Relaxed structures from a DFT study of As on Ge's site at the 30° Shockley partial in Ge (Fd-3m)

They can include metastable forms and reference structures, such as a clean host or a free molecule. Learned potentials proposed many of the starting structures, and made any amorphous part.

The host alone in the dipole's cell (Ge576), relaxed in r2SCAN:
576
Lattice="21.4749 -19.7064 0.976 20.3655 19.7064 -0.8394 0 0 16.0607" pbc="T T T"
Ge 12.514 9.421 -0.337
Ge 28.771 10.255 -0.281
Ge 17.226 6.144 -0.163
Ge 26.494 6.963 -0.191
Ge 26.472 9.413 -0.199
Ge 14.854 10.234 -0.215
Ge 14.88 12.704 -0.191
Ge 21.944 2.86 -0.054
Ge 17.281 3.686 -0.095
Ge 24.246 3.686 -0.082
Ge 24.189 6.14 -0.137
Ge 19.548 6.958 -0.135
Ge 19.526 9.417 -0.149
Ge 21.846 10.234 -0.145
Ge 21.853 12.693 -0.114
Ge 17.22 13.516 -0.124
Ge 24.168 13.513 -0.142
Ge 24.204 15.97 -0.074
Ge 17.279 15.977 -0.045
Ge 19.619 16.808 -0.02
Ge 19.748 -0.417 0.086
Ge 15.201 0.404 0.072
Ge 22.046 0.404 0.062
Ge 12.936 -0.429 0.153
Ge 12.971 -2.9 0.286
Ge 26.891 -2.864 0.266
Ge 29.328 -6.949 0.425
Ge 10.747 -6.301 0.46
Ge 31.663 -6.092 0.527
Ge 10.742 -3.895 0.459
Ge 31.667 -3.595 0.464
Ge 8.41 -7.021 0.585
Ge 6.14 -2.895 0.704
Ge 34.038 -2.833 0.879
Ge 6.202 -0.41 0.88
Ge 3.946 0.428 0.978
Ge 41.291 -0.426 1.112
Ge 39.008 0.417 1.173
Ge 4.231 2.886 1.203
Ge 34.261 -0.385 1.348
Ge 6.601 3.686 1.282
Ge 6.648 6.153 1.368
Ge 34.562 3.769 1.496
Ge 34.584 6.208 1.539
Ge 8.997 6.939 1.579
Ge 11.347 10.268 1.64
Ge 32.257 3.001 1.717
Ge 13.713 6.135 1.746
Ge 29.958 7.012 1.671
Ge 29.943 9.451 1.695
Ge 9.6 -0.653 1.794
Ge 11.436 2.809 1.753
Ge 13.756 3.67 1.831
Ge 27.667 6.156 1.804
Ge 16.042 6.958 1.828
Ge 16.03 9.422 1.807
Ge 25.314 10.228 1.819
Ge 25.313 12.678 1.846
Ge 18.46 2.861 1.938
Ge 25.419 2.866 1.925
Ge 20.772 3.68 1.942
Ge 27.711 3.702 1.859
Ge 20.714 6.136 1.883
Ge 23.027 6.955 1.872
Ge 23.003 9.409 1.859
Ge 18.359 10.236 1.855
Ge 18.374 12.698 1.887
Ge 20.701 13.517 1.904
Ge 30.092 -0.393 2.017
Ge 25.554 0.41 2.017
Ge 20.752 15.976 1.979
Ge 23.074 16.807 1.958
Ge 16.288 -0.42 2.134
Ge 23.254 -0.418 2.059
Ge 11.75 0.382 2.133
Ge 18.588 0.407 2.091
Ge 18.763 -16.816 2.193
Ge 21.086 -15.986 2.173
Ge 21.137 -13.527 2.247
Ge 21.07 -3.69 2.208
Ge 16.422 -2.876 2.225
Ge 23.382 -2.872 2.213
Ge 16.526 -12.686 2.306
Ge 23.464 -12.709 2.263
Ge 16.525 -10.236 2.332
Ge 23.481 -10.247 2.295
Ge 18.837 -9.419 2.292
Ge 25.81 -9.434 2.343
Ge 18.814 -6.964 2.279
Ge 25.799 -6.97 2.322
Ge 14.173 -6.165 2.346
Ge 21.127 -6.147 2.267
Ge 14.13 -3.71 2.292
Ge 28.086 -3.682 2.319
Ge 28.127 -6.148 2.404
Ge 9.582 -3.01 2.434
Ge 30.405 -2.821 2.397
Ge 32.24 0.644 2.357
Ge 30.493 -10.281 2.51
Ge 11.896 -9.458 2.456
Ge 11.882 -7.02 2.48
Ge 32.843 -6.951 2.571
Ge 7.255 -6.216 2.612
Ge 7.276 -3.778 2.657
Ge 35.192 -6.165 2.782
Ge 7.578 0.374 2.803
Ge 35.237 -3.697 2.868
Ge 37.606 -2.896 2.947
Ge 2.829 -0.427 2.978
Ge 0.544 0.416 3.04
Ge 37.892 -0.438 3.174
Ge 35.636 0.4 3.272
Ge 7.801 2.822 3.271
Ge 35.697 2.886 3.449
Ge 10.176 6.079 3.624
Ge 33.429 7.013 3.566
Ge 10.173 3.582 3.685
Ge 31.098 3.887 3.691
Ge 31.092 6.294 3.691
Ge 12.512 6.937 3.726
Ge 12.515 9.422 3.679
Ge 28.789 10.238 3.733
Ge 26.506 6.968 3.822
Ge 26.478 9.419 3.816
Ge 14.852 10.24 3.802
Ge 14.873 12.712 3.83
Ge 14.951 2.853 3.884
Ge 28.87 2.891 3.864
Ge 17.274 3.678 3.923
Ge 24.255 3.683 3.931
Ge 17.219 6.138 3.854
Ge 24.2 6.139 3.876
Ge 19.542 6.955 3.881
Ge 19.525 9.415 3.865
Ge 21.845 10.235 3.87
Ge 21.859 12.694 3.899
Ge 17.213 13.518 3.899
Ge 24.178 13.515 3.871
Ge 24.225 15.974 3.936
Ge 28.906 0.42 3.997
Ge 21.952 2.862 3.959
Ge 17.265 15.979 3.981
Ge 19.603 16.808 4.002
Ge 19.797 -0.414 4.088
Ge 26.641 -0.415 4.078
Ge 15.076 0.401 4.121
Ge 22.095 0.407 4.064
Ge 22.218 -16.818 4.172
Ge 17.633 -15.98 4.226
Ge 24.558 -15.988 4.196
Ge 17.596 -3.695 4.232
Ge 24.561 -3.697 4.245
Ge 19.899 -2.87 4.204
Ge 12.768 -0.456 4.232
Ge 17.671 -13.523 4.293
Ge 24.619 -13.527 4.274
Ge 19.986 -12.702 4.265
Ge 26.959 -12.717 4.341
Ge 19.993 -10.243 4.296
Ge 15.367 -9.421 4.349
Ge 22.313 -9.427 4.299
Ge 15.346 -6.971 4.341
Ge 22.293 -6.969 4.285
Ge 24.615 -6.155 4.313
Ge 17.652 -6.149 4.287
Ge 12.972 -2.903 4.309
Ge 26.876 -2.864 4.285
Ge 13.068 -10.263 4.432
Ge 26.986 -10.247 4.366
Ge 29.334 -6.95 4.439
Ge 29.325 -9.434 4.488
Ge 10.7 -6.172 4.485
Ge 31.673 -6.096 4.537
Ge 10.683 -3.709 4.492
Ge 31.685 -3.602 4.473
Ge 8.406 -7.021 4.602
Ge 6.184 -2.925 4.71
Ge 6.398 -0.458 4.825
Ge 34.074 -2.857 4.876
Ge 4.096 0.407 4.942
Ge 32.311 0.638 4.923
Ge 41.225 -0.426 5.173
Ge 38.939 0.415 5.246
Ge 4.254 2.876 5.207
Ge 34.447 -0.423 5.254
Ge 6.616 3.677 5.277
Ge 6.657 6.148 5.372
Ge 34.584 3.778 5.478
Ge 34.592 6.215 5.548
Ge 32.29 2.991 5.598
Ge 9.002 6.937 5.589
Ge 29.953 7.018 5.739
Ge 29.942 9.455 5.738
Ge 11.346 10.269 5.656
Ge 11.404 2.791 5.783
Ge 13.702 6.123 5.766
Ge 27.661 6.158 5.827
Ge 16.034 6.949 5.844
Ge 16.027 9.415 5.82
Ge 25.313 10.225 5.835
Ge 30.266 -0.366 5.924
Ge 18.465 2.863 5.95
Ge 25.414 2.867 5.949
Ge 13.738 3.651 5.852
Ge 27.705 3.705 5.869
Ge 20.716 6.138 5.895
Ge 23.029 6.955 5.882
Ge 23.002 9.409 5.872
Ge 18.358 10.23 5.869
Ge 18.379 12.692 5.899
Ge 25.307 12.674 5.867
Ge 20.706 13.516 5.915
Ge 20.776 3.681 5.954
Ge 20.759 15.975 5.986
Ge 23.085 16.808 5.964
Ge 16.326 -0.421 6.099
Ge 23.226 -0.419 6.108
Ge 18.616 0.408 6.072
Ge 25.516 0.411 6.082
Ge 18.752 -16.817 6.218
Ge 21.077 -15.985 6.195
Ge 21.067 -3.692 6.226
Ge 16.427 -2.877 6.231
Ge 23.377 -2.873 6.231
Ge 21.133 -13.525 6.266
Ge 16.532 -12.682 6.315
Ge 23.46 -12.703 6.282
Ge 16.527 -10.233 6.347
Ge 23.481 -10.241 6.311
Ge 18.838 -9.418 6.309
Ge 18.812 -6.964 6.299
Ge 25.807 -6.961 6.336
Ge 21.124 -6.148 6.286
Ge 14.136 -3.714 6.313
Ge 28.103 -3.663 6.329
Ge 11.574 0.356 6.256
Ge 11.896 -9.463 6.444
Ge 25.813 -9.427 6.361
Ge 11.886 -7.026 6.443
Ge 14.179 -6.167 6.354
Ge 28.139 -6.135 6.414
Ge 30.436 -2.802 6.398
Ge 30.494 -10.283 6.524
Ge 32.837 -6.95 6.591
Ge 7.247 -6.223 6.634
Ge 9.549 -2.999 6.583
Ge 7.254 -3.786 6.705
Ge 35.182 -6.16 6.808
Ge 35.223 -3.689 6.904
Ge 2.898 -0.424 6.936
Ge 7.39 0.412 6.928
Ge 37.584 -2.887 6.974
Ge 0.611 0.416 7.009
Ge 37.74 -0.417 7.24
Ge 9.528 -0.647 7.259
Ge 7.764 2.845 7.305
Ge 35.439 0.449 7.357
Ge 35.654 2.916 7.473
Ge 10.167 6.083 7.643
Ge 33.433 7.013 7.58
Ge 10.154 3.589 7.708
Ge 31.156 3.701 7.689
Ge 31.14 6.164 7.697
Ge 12.506 6.937 7.742
Ge 12.514 9.421 7.693
Ge 28.771 10.255 7.75
Ge 26.494 6.963 7.84
Ge 26.472 9.413 7.832
Ge 14.854 10.234 7.815
Ge 14.88 12.704 7.84
Ge 29.074 0.446 7.949
Ge 14.966 2.852 7.896
Ge 28.868 2.894 7.873
Ge 17.281 3.686 7.935
Ge 24.246 3.686 7.948
Ge 17.226 6.144 7.867
Ge 24.189 6.14 7.893
Ge 19.548 6.958 7.896
Ge 19.526 9.416 7.881
Ge 21.846 10.234 7.885
Ge 21.852 12.692 7.917
Ge 17.22 13.516 7.906
Ge 24.168 13.513 7.889
Ge 21.944 2.86 7.976
Ge 17.279 15.977 7.986
Ge 24.204 15.97 7.956
Ge 19.619 16.808 8.01
Ge 19.748 -0.417 8.116
Ge 26.767 -0.411 8.06
Ge 15.201 0.404 8.103
Ge 22.046 0.404 8.093
Ge 22.233 -16.817 8.18
Ge 17.613 -15.982 8.246
Ge 24.571 -15.99 8.2
Ge 17.587 -3.693 8.249
Ge 19.89 -2.872 8.221
Ge 12.936 -0.43 8.183
Ge 17.661 -13.523 8.311
Ge 24.626 -13.529 8.282
Ge 19.98 -12.704 8.283
Ge 19.994 -10.244 8.312
Ge 22.314 -9.425 8.316
Ge 22.299 -6.966 8.299
Ge 17.64 -6.148 8.305
Ge 24.622 -6.15 8.327
Ge 24.568 -3.689 8.257
Ge 12.971 -2.901 8.317
Ge 26.891 -2.864 8.297
Ge 26.966 -12.724 8.35
Ge 26.987 -10.252 8.378
Ge 13.051 -10.245 8.448
Ge 15.361 -9.428 8.366
Ge 15.335 -6.977 8.36
Ge 29.325 -9.435 8.501
Ge 29.328 -6.95 8.455
Ge 10.747 -6.301 8.491
Ge 10.741 -3.895 8.49
Ge 31.667 -3.595 8.495
Ge 8.41 -7.021 8.615
Ge 31.663 -6.092 8.557
Ge 6.141 -2.896 8.734
Ge 34.038 -2.834 8.909
Ge 6.202 -0.41 8.91
Ge 3.945 0.428 9.008
Ge 41.292 -0.426 9.142
Ge 39.008 0.417 9.203
Ge 4.231 2.886 9.234
Ge 6.601 3.686 9.312
Ge 34.261 -0.385 9.378
Ge 6.648 6.154 9.398
Ge 34.562 3.769 9.526
Ge 34.584 6.208 9.569
Ge 8.997 6.939 9.61
Ge 32.257 3.001 9.747
Ge 29.958 7.013 9.701
Ge 29.943 9.451 9.725
Ge 11.347 10.268 9.671
Ge 9.6 -0.653 9.825
Ge 11.436 2.809 9.783
Ge 13.713 6.135 9.777
Ge 27.667 6.156 9.835
Ge 16.03 9.422 9.837
Ge 25.314 10.228 9.85
Ge 13.756 3.67 9.862
Ge 27.711 3.702 9.89
Ge 20.714 6.136 9.913
Ge 16.042 6.958 9.858
Ge 23.027 6.955 9.902
Ge 23.003 9.41 9.889
Ge 18.359 10.236 9.886
Ge 18.374 12.698 9.918
Ge 25.313 12.678 9.876
Ge 20.701 13.517 9.934
Ge 30.092 -0.393 10.047
Ge 25.554 0.41 10.047
Ge 18.46 2.862 9.968
Ge 25.419 2.866 9.956
Ge 20.772 3.68 9.972
Ge 20.752 15.976 10.009
Ge 23.074 16.807 9.989
Ge 23.254 -0.418 10.09
Ge 18.589 0.408 10.121
Ge 18.762 -16.816 10.223
Ge 21.085 -15.986 10.203
Ge 21.07 -3.69 10.238
Ge 23.382 -2.872 10.243
Ge 16.289 -0.42 10.164
Ge 11.75 0.382 10.163
Ge 21.137 -13.527 10.278
Ge 16.526 -12.686 10.336
Ge 23.464 -12.709 10.294
Ge 23.481 -10.247 10.326
Ge 18.837 -9.419 10.322
Ge 18.814 -6.964 10.309
Ge 21.127 -6.147 10.298
Ge 14.13 -3.71 10.322
Ge 28.086 -3.681 10.349
Ge 16.423 -2.876 10.255
Ge 16.525 -10.236 10.362
Ge 25.81 -9.434 10.374
Ge 25.799 -6.97 10.353
Ge 14.173 -6.165 10.376
Ge 28.127 -6.147 10.434
Ge 30.406 -2.821 10.428
Ge 32.24 0.644 10.387
Ge 30.493 -10.281 10.54
Ge 11.896 -9.458 10.487
Ge 11.882 -7.02 10.511
Ge 9.582 -3.01 10.464
Ge 32.843 -6.951 10.601
Ge 7.255 -6.216 10.643
Ge 7.277 -3.778 10.687
Ge 35.192 -6.165 10.812
Ge 7.578 0.374 10.834
Ge 35.237 -3.697 10.898
Ge 37.606 -2.896 10.977
Ge 2.829 -0.426 11.009
Ge 0.544 0.416 11.07
Ge 37.892 -0.438 11.204
Ge 35.636 0.399 11.303
Ge 7.801 2.823 11.302
Ge 35.697 2.886 11.479
Ge 33.429 7.013 11.596
Ge 10.173 3.582 11.716
Ge 31.099 3.887 11.721
Ge 10.176 6.079 11.654
Ge 31.092 6.293 11.722
Ge 12.515 9.422 11.709
Ge 12.511 6.937 11.756
Ge 26.478 9.419 11.846
Ge 14.852 10.24 11.832
Ge 28.788 10.238 11.764
Ge 14.951 2.853 11.914
Ge 28.87 2.891 11.895
Ge 17.219 6.138 11.884
Ge 24.2 6.139 11.907
Ge 19.542 6.955 11.912
Ge 26.506 6.968 11.852
Ge 19.525 9.415 11.895
Ge 21.846 10.235 11.9
Ge 14.873 12.712 11.86
Ge 21.859 12.694 11.929
Ge 17.213 13.518 11.929
Ge 24.178 13.515 11.901
Ge 28.906 0.42 12.027
Ge 21.952 2.861 11.99
Ge 17.273 3.678 11.954
Ge 24.255 3.684 11.961
Ge 17.265 15.979 12.012
Ge 24.225 15.974 11.966
Ge 19.604 16.807 12.032
Ge 19.797 -0.414 12.118
Ge 26.641 -0.414 12.108
Ge 22.095 0.407 12.095
Ge 22.218 -16.818 12.202
Ge 24.558 -15.988 12.226
Ge 19.899 -2.87 12.234
Ge 15.076 0.401 12.152
Ge 17.633 -15.98 12.256
Ge 17.671 -13.523 12.324
Ge 24.619 -13.527 12.305
Ge 19.986 -12.702 12.295
Ge 19.993 -10.243 12.326
Ge 22.313 -9.427 12.33
Ge 22.293 -6.969 12.315
Ge 24.615 -6.155 12.343
Ge 17.652 -6.149 12.318
Ge 17.596 -3.695 12.262
Ge 24.561 -3.697 12.275
Ge 12.972 -2.903 12.339
Ge 26.876 -2.863 12.315
Ge 12.768 -0.456 12.262
Ge 26.959 -12.717 12.371
Ge 26.986 -10.247 12.396
Ge 15.367 -9.421 12.38
Ge 15.346 -6.971 12.372
Ge 13.068 -10.262 12.462
Ge 29.325 -9.434 12.518
Ge 29.334 -6.95 12.469
Ge 10.7 -6.172 12.515
Ge 10.683 -3.709 12.523
Ge 31.685 -3.602 12.504
Ge 8.407 -7.021 12.632
Ge 31.673 -6.096 12.568
Ge 6.184 -2.925 12.74
Ge 34.075 -2.857 12.906
Ge 6.399 -0.458 12.856
Ge 4.097 0.407 12.972
Ge 32.311 0.638 12.954
Ge 41.225 -0.427 13.203
Ge 4.254 2.876 13.237
Ge 34.447 -0.423 13.285
Ge 38.94 0.414 13.277
Ge 6.616 3.677 13.307
Ge 6.657 6.148 13.402
Ge 34.585 3.778 13.508
Ge 32.291 2.991 13.628
Ge 34.592 6.215 13.578
Ge 9.002 6.937 13.62
Ge 11.346 10.27 13.687
Ge 11.404 2.791 13.813
Ge 13.702 6.123 13.797
Ge 29.953 7.018 13.769
Ge 29.943 9.455 13.768
Ge 13.738 3.651 13.882
Ge 27.705 3.705 13.899
Ge 20.717 6.137 13.925
Ge 27.661 6.158 13.857
Ge 16.034 6.949 13.874
Ge 23.029 6.954 13.913
Ge 16.027 9.415 13.85
Ge 23.002 9.409 13.903
Ge 18.358 10.231 13.9
Ge 25.313 10.225 13.865
Ge 18.379 12.692 13.929
Ge 25.307 12.674 13.897
Ge 20.706 13.516 13.945
Ge 30.266 -0.366 13.955
Ge 18.465 2.862 13.98
Ge 25.414 2.867 13.98
Ge 20.776 3.681 13.985
Ge 20.76 15.975 14.017
Ge 23.085 16.808 13.995
Ge 16.326 -0.421 14.129
Ge 23.227 -0.419 14.138
Ge 18.616 0.408 14.103
Ge 25.516 0.411 14.113
Ge 18.752 -16.817 14.248
Ge 21.077 -15.985 14.226
Ge 21.133 -13.525 14.297
Ge 16.532 -12.682 14.345
Ge 23.46 -12.703 14.313
Ge 23.481 -10.241 14.342
Ge 18.838 -9.418 14.34
Ge 18.812 -6.964 14.329
Ge 21.125 -6.148 14.316
Ge 14.136 -3.714 14.343
Ge 21.067 -3.691 14.257
Ge 16.428 -2.877 14.261
Ge 23.377 -2.873 14.261
Ge 11.575 0.356 14.286
Ge 16.527 -10.233 14.377
Ge 25.812 -9.427 14.391
Ge 25.806 -6.961 14.367
Ge 14.179 -6.167 14.385
Ge 28.139 -6.134 14.444
Ge 28.103 -3.663 14.359
Ge 30.436 -2.802 14.428
Ge 11.897 -9.463 14.474
Ge 11.886 -7.026 14.473
Ge 30.494 -10.283 14.554
Ge 32.837 -6.95 14.622
Ge 9.548 -2.998 14.614
Ge 7.247 -6.223 14.664
Ge 7.254 -3.786 14.736
Ge 35.182 -6.16 14.839
Ge 35.223 -3.689 14.934
Ge 37.584 -2.886 15.005
Ge 2.897 -0.424 14.966
Ge 0.612 0.416 15.04
Ge 7.391 0.412 14.958
Ge 9.529 -0.646 15.288
Ge 37.74 -0.417 15.27
Ge 7.764 2.845 15.336
Ge 35.438 0.449 15.387
Ge 35.654 2.916 15.503
Ge 33.433 7.013 15.61
Ge 10.154 3.589 15.738
Ge 31.156 3.701 15.719
Ge 10.167 6.083 15.674
Ge 31.14 6.164 15.727
Ge 12.506 6.937 15.772
Ge 14.966 2.853 15.926
Ge 28.869 2.894 15.903
Ge 29.074 0.446 15.979
Ge 26.767 -0.412 16.09
Ge 22.233 -16.817 16.21
Ge 24.572 -15.99 16.23
Ge 17.613 -15.983 16.277
Ge 17.66 -13.523 16.341
Ge 24.626 -13.529 16.313
Ge 19.979 -12.703 16.313
Ge 19.994 -10.244 16.342
Ge 22.315 -9.425 16.346
Ge 22.299 -6.966 16.33
Ge 17.64 -6.148 16.335
Ge 17.587 -3.692 16.28
Ge 24.568 -3.689 16.288
Ge 19.89 -2.872 16.252
Ge 26.966 -12.724 16.38
Ge 26.988 -10.252 16.409
Ge 15.361 -9.428 16.396
Ge 15.335 -6.977 16.39
Ge 24.622 -6.15 16.357
Ge 13.051 -10.245 16.478
Ge 29.325 -9.435 16.532
